Relaxed surfaces of CrFe7Mo12O48 (R3)

Miller indices refer to the conventional cell with roughly a = 9.1 Å, c = 47.6 Å. A slab's termination, or an adsorbate's site, needn't be the most stable one. Unless it was free, the lattice is the bulk crystal's, which may come from another functional.

A (10-14) slab with H2O added as an adsorbate (Cr2Fe14H2Mo24O97, net moment 24 μB), relaxed in r2SCAN+U with the first 40 atoms held:
139
Lattice="9.1572 0 0 0 19.1561 0 0 0 27.9966" pbc="T T F"
O 8.345 7.844 6.111
O 8.367 17.362 6.106
O 4.977 2.86 6.291
O 5.009 12.419 6.273
O 7.646 2.665 7.287
O 7.647 12.259 7.344
O 8.325 5.332 7.425
Mo 7.871 7.077 7.533
O 8.288 14.888 7.473
Mo 7.873 16.639 7.545
O 5.679 0.44 7.622
Mo 5.909 2.235 7.551
O 5.696 10.02 7.647
Mo 5.912 11.819 7.566
O 6.08 16.875 7.74
O 6.08 7.296 7.751
Fe 9.064 3.678 8.068
Cr 9.08 13.261 8.085
Fe 4.636 18.053 8.143
Fe 4.639 8.491 8.158
O 3.045 0.154 8.274
O 3.325 7.008 8.348
O 3.042 9.76 8.264
O 3.322 16.562 8.344
O 0.846 1.951 8.461
O 1.625 4.677 8.505
O 0.835 11.564 8.47
O 1.586 14.253 8.522
O 8.793 7.802 8.882
O 8.798 17.38 8.884
O 5.36 2.965 9.082
O 5.323 12.565 9.073
Mo 2.006 1.015 9.412
Mo 2.579 5.832 9.449
Mo 1.999 10.618 9.402
Mo 2.564 15.401 9.452
O 8.453 13.387 9.833
O 8.451 3.795 9.856
O 4.854 8.619 10.039
O 4.87 18.187 10.022
O 2.99 2.142 10.327
O 3.828 4.959 10.324
O 3.813 14.53 10.324
O 2.973 11.722 10.363
O 1.184 9.487 10.492
O 1.195 19.057 10.528
O 1.521 6.631 10.616
O 1.521 16.212 10.62
Fe 9.148 7.939 10.798
Fe 4.587 12.789 10.844
Fe 9.143 17.528 10.792
Fe 4.59 3.208 10.85
O 7.932 6.327 11.125
O 7.55 9.118 11.051
O 7.915 15.912 11.107
O 7.558 18.705 11.053
Mo 7.853 14.173 11.327
Mo 5.833 18.916 11.348
O 5.476 1.471 11.441
Mo 7.857 4.585 11.35
Mo 5.832 9.346 11.359
O 5.486 11.062 11.439
O 6.178 4.139 11.592
O 6.176 13.724 11.57
O 3.621 3.373 12.578
O 3.653 13.041 12.593
O 0.372 17.488 12.744
O 8.785 4.102 12.771
O 0.411 7.971 12.751
O 8.771 13.695 12.757
O 5.403 8.626 12.9
O 5.384 18.18 12.872
O 3.035 7.903 13.992
O 3.674 10.564 14.006
O 2.989 17.492 13.978
Mo 3.246 12.267 14.104
Mo 1.313 17.014 14.147
O 3.663 1.022 14.179
Mo 3.301 2.752 14.18
Mo 1.338 7.492 14.167
O 1.259 15.274 14.413
O 1.209 5.764 14.454
O 1.527 12.447 14.454
O 1.594 3.039 14.555
Cr 4.566 8.921 14.662
Fe 4.576 18.462 14.692
Fe 9.141 4.163 14.774
Fe 0.003 13.703 14.761
O 7.638 5.534 14.936
O 7.694 15.071 15.015
O 6.212 0.362 15.147
O 7.951 2.629 15.176
O 4.455 3.625 15.216
O 6.118 9.99 15.215
O 7.936 12.197 15.167
O 5.396 7.281 15.317
O 5.402 16.738 15.26
O 4.228 13.059 15.364
O 0.629 17.875 15.548
O 0.691 8.365 15.576
Mo 6.621 6.328 16.145
Mo 7.078 1.477 16.198
Mo 7.082 11.065 16.228
Mo 6.613 15.857 16.174
O 3.73 9.242 16.379
O 3.892 18.65 16.525
O 0.268 4.361 16.728
O 0.435 13.871 16.677
O 3.063 2.225 17.035
O 7.604 7.412 17.137
O 8.171 0.516 17.199
O 5.91 2.3 17.239
Fe 4.472 3.724 17.181
O 3.072 5.088 17.198
O 5.863 5.115 17.187
O 8.198 10.094 17.187
O 5.831 14.649 17.205
O 7.537 16.99 17.169
O 6.011 11.94 17.323
Fe 4.464 13.222 17.253
Fe 0.125 8.446 17.398
Fe 0.087 18.008 17.369
Mo 3.115 0.571 17.72
O 3.127 14.491 17.742
O 3.343 11.765 17.819
Mo 1.416 5.133 17.861
Mo 3.202 9.964 17.919
Mo 1.346 14.664 18
O 0.908 6.834 18.124
O 0.896 16.408 18.056
O 1.473 19.11 18.1
O 1.488 9.496 18.215
O 4.031 0.675 19.158
O 4.183 9.387 19.166
O 4.278 3.493 19.255
O 1.488 4.279 19.34
H 4.387 2.55 19.488
H 3.376 3.737 19.545
O 0.912 13.939 19.457

A (10-14) slab with H2O added as an adsorbate (Cr2Fe14H2Mo24O97, net moment 24 μB), relaxed in r2SCAN+U with the first 40 atoms held:
139
Lattice="9.1572 0 0 0 19.1561 0 0 0 27.9966" pbc="T T F"
O 0.79 4.209 6.106
O 0.792 13.775 6.119
O 4.175 9.173 6.305
O 4.18 18.768 6.291
O 1.517 9.389 7.319
O 1.516 18.955 7.298
O 0.826 6.721 7.422
O 0.814 16.288 7.426
Mo 1.265 4.971 7.531
Mo 1.266 14.543 7.54
Mo 3.252 0.234 7.555
O 3.479 2.029 7.627
Mo 3.257 9.809 7.569
O 3.49 11.605 7.623
O 3.054 4.746 7.752
O 3.059 14.328 7.756
Fe 0.089 8.371 8.076
Fe 0.092 17.95 8.078
Fe 4.514 3.572 8.161
Fe 4.515 13.152 8.154
O 6.112 2.314 8.301
O 6.111 11.893 8.297
O 5.804 5.067 8.394
O 5.827 14.629 8.364
O 8.318 0.517 8.484
O 7.533 7.37 8.513
O 8.298 10.087 8.475
O 7.535 16.952 8.531
O 0.334 4.248 8.877
O 0.345 13.818 8.891
O 3.816 9.083 9.099
O 3.811 18.657 9.083
Mo 7.158 1.454 9.435
Mo 7.143 11.023 9.432
Mo 6.578 6.24 9.481
Mo 6.584 15.794 9.472
O 0.698 8.251 9.865
O 0.72 17.818 9.859
O 4.275 3.428 10.035
O 4.281 13.008 10.032
O 5.349 7.154 10.338
O 5.331 16.667 10.337
O 6.177 0.333 10.369
O 6.156 9.895 10.354
O 7.961 2.581 10.54
O 7.961 12.135 10.544
O 7.639 5.441 10.65
O 7.637 14.989 10.641
Fe 0.013 4.122 10.797
Fe 0.01 13.678 10.829
Cr 4.577 8.866 10.853
Fe 4.563 18.418 10.851
O 1.582 2.904 11.034
O 1.603 12.475 11.05
O 1.278 5.702 11.077
O 1.239 15.284 11.121
Mo 1.342 7.444 11.323
Mo 3.325 12.266 11.349
Mo 3.301 2.703 11.356
O 3.706 10.552 11.431
Mo 1.307 17.026 11.352
O 3.673 0.993 11.456
O 3.019 7.904 11.525
O 2.983 17.479 11.596
O 5.469 8.604 12.573
O 5.497 18.172 12.598
O 8.818 4.153 12.764
O 0.442 7.903 12.767
O 8.831 13.677 12.805
O 0.376 17.513 12.767
O 3.713 3.452 12.888
O 3.769 13.023 12.866
O 6.163 4.175 13.913
O 5.498 1.49 14.026
O 5.501 11.054 14.027
O 6.215 13.724 14.018
Mo 7.838 4.641 14.14
Mo 5.921 9.356 14.084
Mo 5.901 18.941 14.112
Mo 7.907 14.154 14.23
O 7.886 6.383 14.385
O 7.651 9.183 14.386
O 7.984 15.898 14.481
O 7.616 18.736 14.464
Fe 4.598 3.201 14.672
Fe 0.001 7.93 14.746
Fe 4.612 12.777 14.666
Fe 0.009 17.521 14.778
O 1.54 16.212 15.003
O 1.446 6.536 15.051
O 1.249 9.417 15.125
O 1.213 19.061 15.14
O 3.026 2.104 15.249
O 2.994 11.682 15.161
O 3.768 4.89 15.309
O 3.792 14.472 15.279
O 4.962 8.543 15.354
O 4.896 18.162 15.367
O 8.474 3.82 15.585
O 8.552 13.308 15.647
Mo 2.045 1.021 16.232
Mo 2.544 5.777 16.209
Mo 2.066 10.584 16.174
Mo 2.576 15.385 16.166
O 5.447 2.947 16.407
O 5.362 12.449 16.431
O 8.685 7.828 16.653
O 8.758 17.419 16.692
O 0.93 11.534 17.127
O 1.606 14.258 17.121
O 0.91 1.997 17.164
O 1.623 4.652 17.214
O 3.312 7.016 17.215
Fe 4.69 8.441 17.235
O 3.356 16.565 17.23
O 3.105 0.135 17.336
O 3.166 9.748 17.284
Fe 4.679 18.049 17.261
Fe 9.039 3.683 17.405
Cr 9.129 13.221 17.504
O 5.801 0.393 17.767
O 6.017 7.18 17.775
O 5.842 9.894 17.782
O 6.039 16.84 17.787
Mo 5.963 2.181 17.935
Mo 5.95 11.691 17.93
O 8.174 14.84 17.899
Mo 7.806 7.055 18.007
Mo 7.823 16.587 17.98
O 8.289 5.326 18.08
O 7.674 2.655 18.25
O 7.655 12.173 18.195
O 4.971 2.722 19.189
O 4.978 12.209 19.221
O 8.253 7.823 19.442
O 0.697 13.097 19.432
H 1.645 12.918 19.476
O 8.324 17.188 19.475
H 0.247 12.37 19.883

A (10-14) slab with NH3 added as an adsorbate (Cr2Fe14H3Mo24NO96, net moment 24 μB), relaxed in r2SCAN+U with the first 40 atoms held:
140
Lattice="9.1572 0 0 0 19.1561 0 0 0 27.9966" pbc="T T F"
O 8.345 7.844 6.111
O 8.367 17.362 6.106
O 4.977 2.86 6.291
O 5.009 12.419 6.273
O 7.646 2.665 7.287
O 7.647 12.259 7.344
O 8.325 5.332 7.425
Mo 7.871 7.077 7.533
O 8.288 14.888 7.473
Mo 7.873 16.639 7.545
O 5.679 0.44 7.622
Mo 5.909 2.235 7.551
O 5.696 10.02 7.647
Mo 5.912 11.819 7.566
O 6.08 16.875 7.74
O 6.08 7.296 7.751
Fe 9.064 3.678 8.068
Cr 9.08 13.261 8.085
Fe 4.636 18.053 8.143
Fe 4.639 8.491 8.158
O 3.045 0.154 8.274
O 3.325 7.008 8.348
O 3.042 9.76 8.264
O 3.322 16.562 8.344
O 0.846 1.951 8.461
O 1.625 4.677 8.505
O 0.835 11.564 8.47
O 1.586 14.253 8.522
O 8.793 7.802 8.882
O 8.798 17.38 8.884
O 5.36 2.965 9.082
O 5.323 12.565 9.073
Mo 2.006 1.015 9.412
Mo 2.579 5.832 9.449
Mo 1.999 10.618 9.402
Mo 2.564 15.401 9.452
O 8.453 13.387 9.833
O 8.451 3.795 9.856
O 4.854 8.619 10.039
O 4.87 18.187 10.022
O 2.986 2.141 10.337
O 3.838 4.961 10.31
O 3.812 14.528 10.324
O 2.973 11.723 10.362
O 1.187 9.486 10.495
O 1.197 19.056 10.527
O 1.526 6.63 10.622
O 1.518 16.211 10.619
Fe 4.59 3.213 10.842
Fe 9.155 7.938 10.824
Fe 4.59 12.784 10.845
Fe 9.14 17.527 10.794
O 7.562 18.726 11.036
O 7.937 6.323 11.133
O 7.552 9.113 11.052
O 7.889 15.929 11.076
Mo 7.851 4.581 11.347
Mo 7.846 14.19 11.313
Mo 5.838 18.918 11.345
O 5.462 1.469 11.449
Mo 5.832 9.339 11.356
O 5.485 11.056 11.447
O 6.171 4.139 11.588
O 6.176 13.723 11.571
O 3.614 3.448 12.571
O 3.661 13.037 12.594
O 8.786 13.739 12.734
O 8.771 4.073 12.761
O 0.378 7.962 12.793
O 0.349 17.461 12.755
O 5.383 8.583 12.873
O 5.424 18.17 12.876
O 2.994 17.448 13.923
O 3.638 0.979 14.01
O 2.995 7.885 14.029
O 3.657 10.527 13.957
Mo 3.225 2.683 14.092
Mo 3.235 12.228 14.081
Mo 1.318 16.99 14.143
Mo 1.303 7.439 14.207
O 1.228 5.682 14.395
O 1.514 12.417 14.415
O 1.267 15.252 14.425
O 1.516 2.874 14.475
Cr 4.553 8.887 14.626
Fe 0 13.691 14.73
Fe 4.555 18.441 14.667
Fe 9.14 4.139 14.759
O 7.628 5.474 14.948
O 7.888 12.214 15.032
O 7.701 15.088 15.026
O 6.123 9.954 15.145
O 6.128 0.39 15.218
O 7.925 2.607 15.171
O 4.243 3.469 15.332
O 5.372 7.236 15.276
O 5.393 16.752 15.301
O 4.213 12.981 15.368
O 0.671 17.847 15.563
O 0.659 8.201 15.663
Mo 6.575 6.274 16.128
Mo 7.106 11.05 16.115
Mo 7.09 1.466 16.23
Mo 6.613 15.851 16.191
O 3.764 9.245 16.35
O 3.719 18.706 16.407
O 0.384 4.285 16.677
O 0.426 13.773 16.651
O 8.286 10.115 17.02
O 7.538 7.349 17.13
O 8.221 0.482 17.161
Fe 4.46 3.6 17.22
O 5.787 5.062 17.157
Fe 4.498 13.165 17.244
O 5.838 14.618 17.2
O 7.54 16.971 17.198
O 6.009 2.33 17.334
O 6.062 11.896 17.267
Fe 0.111 17.957 17.385
Fe 0.076 8.407 17.576
O 3.307 2.117 17.728
O 3.126 14.413 17.703
O 3.104 4.827 17.754
Mo 3.176 0.33 17.92
Mo 3.29 9.905 17.928
O 3.424 11.707 17.898
Mo 1.324 5.005 18.021
Mo 1.345 14.57 17.967
O 0.887 16.307 18.018
O 0.907 6.743 18.149
O 1.591 9.432 18.245
O 1.471 18.987 18.233
O 4.328 9.279 19.121
O 4.166 18.981 19.19
H 7.267 8.824 19.384
O 0.918 13.839 19.427
O 0.882 4.243 19.462
N 8.272 8.709 19.483
H 8.647 9.54 19.927
H 8.439 7.919 20.097

A (10-14) slab with NH3 added as an adsorbate (Cr2Fe14H3Mo24NO96, net moment 24 μB), relaxed in r2SCAN+U with the first 40 atoms held:
140
Lattice="9.1572 0 0 0 19.1561 0 0 0 27.9966" pbc="T T F"
O 0.79 4.209 6.106
O 0.792 13.775 6.119
O 4.175 9.173 6.305
O 4.18 18.768 6.291
O 1.517 9.389 7.319
O 1.516 18.955 7.298
O 0.826 6.721 7.422
O 0.814 16.288 7.426
Mo 1.265 4.971 7.531
Mo 1.266 14.543 7.54
Mo 3.252 0.234 7.555
O 3.479 2.029 7.627
Mo 3.257 9.809 7.569
O 3.49 11.605 7.623
O 3.054 4.746 7.752
O 3.059 14.328 7.756
Fe 0.089 8.371 8.076
Fe 0.092 17.95 8.078
Fe 4.514 3.572 8.161
Fe 4.515 13.152 8.154
O 6.112 2.314 8.301
O 6.111 11.893 8.297
O 5.804 5.067 8.394
O 5.827 14.629 8.364
O 8.318 0.517 8.484
O 7.533 7.37 8.513
O 8.298 10.087 8.475
O 7.535 16.952 8.531
O 0.334 4.248 8.877
O 0.345 13.818 8.891
O 3.816 9.083 9.099
O 3.811 18.657 9.083
Mo 7.158 1.454 9.435
Mo 7.143 11.023 9.432
Mo 6.578 6.24 9.481
Mo 6.584 15.794 9.472
O 0.698 8.251 9.865
O 0.72 17.818 9.859
O 4.275 3.428 10.035
O 4.281 13.008 10.032
O 5.352 7.157 10.34
O 5.327 16.665 10.332
O 6.177 0.332 10.371
O 6.155 9.896 10.352
O 7.96 2.58 10.539
O 7.961 12.135 10.545
O 7.642 14.992 10.639
O 7.631 5.435 10.653
Fe 0.005 4.125 10.824
Fe 0.013 13.676 10.813
Cr 4.577 8.866 10.854
Fe 4.561 18.42 10.851
O 1.584 2.909 11.024
O 1.243 5.716 11.122
O 1.601 12.475 11.061
O 1.263 15.272 11.091
Mo 1.336 7.461 11.335
Mo 1.311 17.013 11.34
Mo 3.3 2.706 11.352
O 3.703 10.552 11.428
Mo 3.326 12.266 11.352
O 3.673 0.995 11.461
O 3.022 7.901 11.522
O 2.978 17.484 11.602
O 5.472 8.63 12.577
O 5.501 18.141 12.591
O 0.351 17.469 12.747
O 8.837 4.091 12.807
O 0.448 7.974 12.768
O 8.814 13.717 12.786
O 3.717 3.486 12.867
O 3.772 13.006 12.877
O 5.516 1.511 13.908
O 6.192 4.178 13.968
O 6.202 13.708 14.003
Mo 5.909 9.341 14.112
O 5.484 11.042 14.104
Mo 5.911 18.97 14.072
Mo 7.881 4.618 14.197
Mo 7.88 14.177 14.202
O 7.951 6.372 14.373
O 7.633 9.161 14.429
O 7.626 18.765 14.441
O 7.916 15.915 14.463
Fe 4.61 3.204 14.631
Fe 4.592 12.772 14.696
Fe 9.15 17.521 14.74
Fe 0.017 7.926 14.753
O 1.532 6.603 14.984
O 1.476 16.148 14.992
O 1.254 18.998 15.049
O 3.009 2.105 15.164
O 1.214 9.463 15.184
O 2.974 11.703 15.202
O 3.821 4.887 15.315
O 4.938 8.488 15.346
O 3.763 14.479 15.276
O 4.897 18.261 15.36
O 8.568 13.323 15.612
O 8.482 3.864 15.676
Mo 2.034 1.006 16.135
Mo 2.583 5.809 16.165
Mo 2.056 10.608 16.231
Mo 2.541 15.377 16.166
O 5.427 2.787 16.354
O 5.346 12.531 16.471
O 8.73 7.775 16.666
O 8.751 17.416 16.665
O 0.85 1.939 17.036
O 1.625 4.698 17.132
O 3.335 7.016 17.226
Fe 4.698 8.448 17.236
O 0.934 11.573 17.194
O 1.59 14.257 17.154
O 3.308 16.597 17.195
Fe 4.648 18.054 17.237
O 3.09 0.17 17.288
O 3.172 9.752 17.307
Cr 9.088 13.24 17.413
Fe 9.078 3.654 17.59
O 5.876 9.922 17.684
O 6.022 16.793 17.655
O 6.032 7.212 17.803
O 5.743 0.338 17.915
Mo 5.877 2.138 17.946
Mo 5.978 11.709 17.925
Mo 7.795 16.598 17.942
Mo 7.821 7.057 18.03
O 8.218 14.853 17.954
O 8.263 5.324 18.158
O 7.683 12.219 18.177
O 7.567 2.629 18.283
O 4.815 2.768 19.115
O 5.048 12.147 19.265
H 1.905 3.228 19.374
O 8.209 17.276 19.431
N 0.907 3.378 19.489
O 8.283 7.833 19.458
H 0.517 2.575 19.972
H 0.776 4.195 20.076

A (10-14) slab with NH3 added as an adsorbate (Cr2Fe14H3Mo24NO96, net moment 24 μB), relaxed in r2SCAN+U with the first 40 atoms held:
140
Lattice="9.1572 0 0 0 19.1561 0 0 0 27.9966" pbc="T T F"
O 0.79 4.209 6.106
O 0.792 13.775 6.119
O 4.175 9.173 6.305
O 4.18 18.768 6.291
O 1.517 9.389 7.319
O 1.516 18.955 7.298
O 0.826 6.721 7.422
O 0.814 16.288 7.426
Mo 1.265 4.971 7.531
Mo 1.266 14.543 7.54
Mo 3.252 0.234 7.555
O 3.479 2.029 7.627
Mo 3.257 9.809 7.569
O 3.49 11.605 7.623
O 3.054 4.746 7.752
O 3.059 14.328 7.756
Fe 0.089 8.371 8.076
Fe 0.092 17.95 8.078
Fe 4.514 3.572 8.161
Fe 4.515 13.152 8.154
O 6.112 2.314 8.301
O 6.111 11.893 8.297
O 5.804 5.067 8.394
O 5.827 14.629 8.364
O 8.318 0.517 8.484
O 7.533 7.37 8.513
O 8.298 10.087 8.475
O 7.535 16.952 8.531
O 0.334 4.248 8.877
O 0.345 13.818 8.891
O 3.816 9.083 9.099
O 3.811 18.657 9.083
Mo 7.158 1.454 9.435
Mo 7.143 11.023 9.432
Mo 6.578 6.24 9.481
Mo 6.584 15.794 9.472
O 0.698 8.251 9.865
O 0.72 17.818 9.859
O 4.275 3.428 10.035
O 4.281 13.008 10.032
O 5.357 7.157 10.349
O 6.151 9.898 10.348
O 5.328 16.665 10.334
O 6.178 0.333 10.371
O 7.962 2.58 10.537
O 7.962 12.135 10.543
O 7.637 5.437 10.648
O 7.638 14.991 10.64
Fe 0.013 4.125 10.798
Fe 0.011 13.676 10.814
Fe 4.565 18.418 10.849
Cr 4.575 8.871 10.863
O 1.585 2.906 11.028
O 1.261 5.712 11.099
O 1.603 12.49 11.07
O 1.241 15.286 11.119
Mo 1.331 7.455 11.336
Mo 3.302 2.702 11.356
O 3.695 10.553 11.426
Mo 3.328 12.269 11.354
Mo 1.308 17.027 11.352
O 3.673 0.991 11.454
O 3.01 7.911 11.535
O 2.983 17.48 11.596
O 5.46 8.671 12.592
O 5.508 18.152 12.591
O 8.817 4.115 12.765
O 0.419 7.927 12.771
O 8.798 13.696 12.78
O 0.376 17.512 12.769
O 3.708 3.448 12.89
O 3.798 13.01 12.868
O 6.159 4.154 13.913
O 5.482 1.471 14.002
O 6.198 13.699 14.028
Mo 7.843 4.586 14.15
Mo 5.903 18.93 14.103
Mo 5.836 9.297 14.18
O 5.463 11.021 14.2
Mo 7.877 14.172 14.199
O 7.936 6.315 14.44
O 7.927 15.913 14.443
O 7.558 9.044 14.517
O 7.622 18.75 14.463
Fe 4.596 3.187 14.672
Fe 4.582 12.758 14.703
Fe 0.004 7.916 14.763
Fe 9.153 17.519 14.767
O 1.502 6.538 14.977
O 1.483 16.172 15.006
O 1.202 9.445 15.137
O 2.914 11.735 15.132
O 3.011 2.093 15.239
O 1.221 19.025 15.162
O 3.8 4.87 15.33
O 4.755 8.429 15.287
O 3.757 14.486 15.254
O 4.905 18.147 15.361
O 8.454 3.726 15.585
O 8.572 13.32 15.605
Mo 2.059 0.999 16.237
Mo 2.54 5.764 16.175
Mo 2.05 10.607 16.169
Mo 2.545 15.37 16.166
O 5.449 2.857 16.399
O 5.25 12.561 16.53
O 8.857 7.735 16.71
O 8.728 17.369 16.682
O 1.588 4.625 17.137
O 1.593 14.238 17.142
O 0.928 1.956 17.194
O 3.259 6.976 17.248
O 3.21 9.792 17.218
O 6.07 9.845 17.217
O 0.936 11.547 17.17
O 3.325 16.564 17.215
O 3.14 0.128 17.331
Fe 4.68 8.369 17.266
Fe 4.685 18.006 17.25
Fe 9.037 3.626 17.398
O 6.073 7.008 17.369
Cr 9.099 13.212 17.399
O 6.026 16.752 17.748
O 5.821 0.317 17.798
Mo 6.027 11.547 17.782
Mo 5.965 2.111 17.935
Mo 7.779 6.957 17.909
O 8.229 14.808 17.987
Mo 7.809 16.554 17.985
O 8.298 5.249 18.124
O 7.679 12.165 18.113
O 7.672 2.59 18.245
O 4.974 2.671 19.184
O 5.114 11.567 19.221
O 7.868 7.777 19.396
N 4.649 8.585 19.397
O 8.263 17.226 19.464
H 4.56 9.578 19.623
H 3.88 8.085 19.829
H 5.522 8.255 19.806

A (10-14) slab with NH3 added as an adsorbate (Cr2Fe14H3Mo24NO96, net moment 24 μB), relaxed in r2SCAN+U with the first 40 atoms held:
140
Lattice="9.1572 0 0 0 19.1561 0 0 0 27.9966" pbc="T T F"
O 0.79 4.209 6.106
O 0.792 13.775 6.119
O 4.175 9.173 6.305
O 4.18 18.768 6.291
O 1.517 9.389 7.319
O 1.516 18.955 7.298
O 0.826 6.721 7.422
O 0.814 16.288 7.426
Mo 1.265 4.971 7.531
Mo 1.266 14.543 7.54
Mo 3.252 0.234 7.555
O 3.479 2.029 7.627
Mo 3.257 9.809 7.569
O 3.49 11.605 7.623
O 3.054 4.746 7.752
O 3.059 14.328 7.756
Fe 0.089 8.371 8.076
Fe 0.092 17.95 8.078
Fe 4.514 3.572 8.161
Fe 4.515 13.152 8.154
O 6.112 2.314 8.301
O 6.111 11.893 8.297
O 5.804 5.067 8.394
O 5.827 14.629 8.364
O 8.318 0.517 8.484
O 7.533 7.37 8.513
O 8.298 10.087 8.475
O 7.535 16.952 8.531
O 0.334 4.248 8.877
O 0.345 13.818 8.891
O 3.816 9.083 9.099
O 3.811 18.657 9.083
Mo 7.158 1.454 9.435
Mo 7.143 11.023 9.432
Mo 6.578 6.24 9.481
Mo 6.584 15.794 9.472
O 0.698 8.251 9.865
O 0.72 17.818 9.859
O 4.275 3.428 10.035
O 4.281 13.008 10.032
O 5.35 7.155 10.34
O 5.337 16.669 10.346
O 6.174 0.332 10.359
O 6.156 9.896 10.356
O 7.961 2.58 10.541
O 7.963 12.135 10.542
O 7.638 5.441 10.649
O 7.638 14.986 10.639
Fe 0.012 4.121 10.795
Fe 0.012 13.677 10.816
Cr 4.576 8.865 10.854
Fe 4.563 18.422 10.86
O 1.584 2.917 11.047
O 1.268 5.709 11.088
O 1.603 12.479 11.053
O 1.233 15.287 11.127
Mo 1.338 7.449 11.329
Mo 3.305 2.706 11.358
O 3.702 10.551 11.428
Mo 3.326 12.266 11.352
Mo 1.301 17.03 11.357
O 3.667 0.994 11.454
O 3.017 7.905 11.525
O 2.976 17.483 11.602
O 5.463 8.605 12.578
O 5.498 18.234 12.603
O 8.803 4.146 12.756
O 0.442 7.915 12.776
O 8.811 13.666 12.79
O 0.357 17.517 12.766
O 3.746 3.454 12.88
O 3.764 13.006 12.878
O 6.166 4.137 13.949
O 6.19 13.709 13.998
Mo 7.838 4.626 14.141
Mo 5.912 9.339 14.097
O 5.486 11.037 14.057
O 5.462 1.456 14.179
Mo 7.88 14.133 14.207
Mo 5.831 18.886 14.19
O 7.878 6.369 14.387
O 7.643 9.173 14.399
O 7.977 15.862 14.487
O 7.541 18.616 14.567
Fe 4.578 3.191 14.693
Fe 4.595 12.758 14.692
Fe 9.148 7.922 14.756
Fe 0.003 17.51 14.773
O 1.534 16.17 14.948
O 1.434 6.539 15.049
O 1.183 19.051 15.137
O 2.93 2.163 15.172
O 1.232 9.413 15.172
O 2.98 11.67 15.186
O 3.762 4.918 15.272
O 3.784 14.45 15.305
O 4.718 18.042 15.285
O 4.96 8.509 15.361
O 8.5 3.796 15.571
O 8.528 13.263 15.625
Mo 2.04 1.036 16.188
Mo 2.542 5.778 16.196
Mo 2.066 10.573 16.214
Mo 2.538 15.361 16.15
O 5.298 3.01 16.505
O 5.369 12.441 16.452
O 8.672 7.793 16.663
O 8.884 17.307 16.723
O 1.554 14.229 17.092
O 3.183 0.201 17.239
O 6.05 0.293 17.229
O 0.927 1.976 17.188
O 1.635 4.634 17.198
O 3.307 7.006 17.216
Fe 4.698 8.417 17.246
O 0.936 11.53 17.175
O 3.272 16.541 17.248
O 3.178 9.732 17.301
O 6.077 16.616 17.331
Fe 4.672 17.958 17.266
Fe 9.057 3.662 17.387
Cr 9.085 13.186 17.415
Mo 6.021 1.995 17.788
O 6.009 7.145 17.795
O 5.86 9.867 17.771
Mo 5.977 11.663 17.939
Mo 7.777 16.507 17.882
Mo 7.8 7.011 18.016
O 8.245 14.78 18.048
O 8.283 5.278 18.082
O 7.672 2.595 18.166
O 7.687 12.152 18.182
O 5.067 2.036 19.198
O 5.045 12.172 19.254
O 7.872 17.272 19.397
N 4.646 18.167 19.399
O 8.252 7.763 19.456
H 4.57 0.006 19.617
H 3.867 17.684 19.832
H 5.511 17.822 19.812
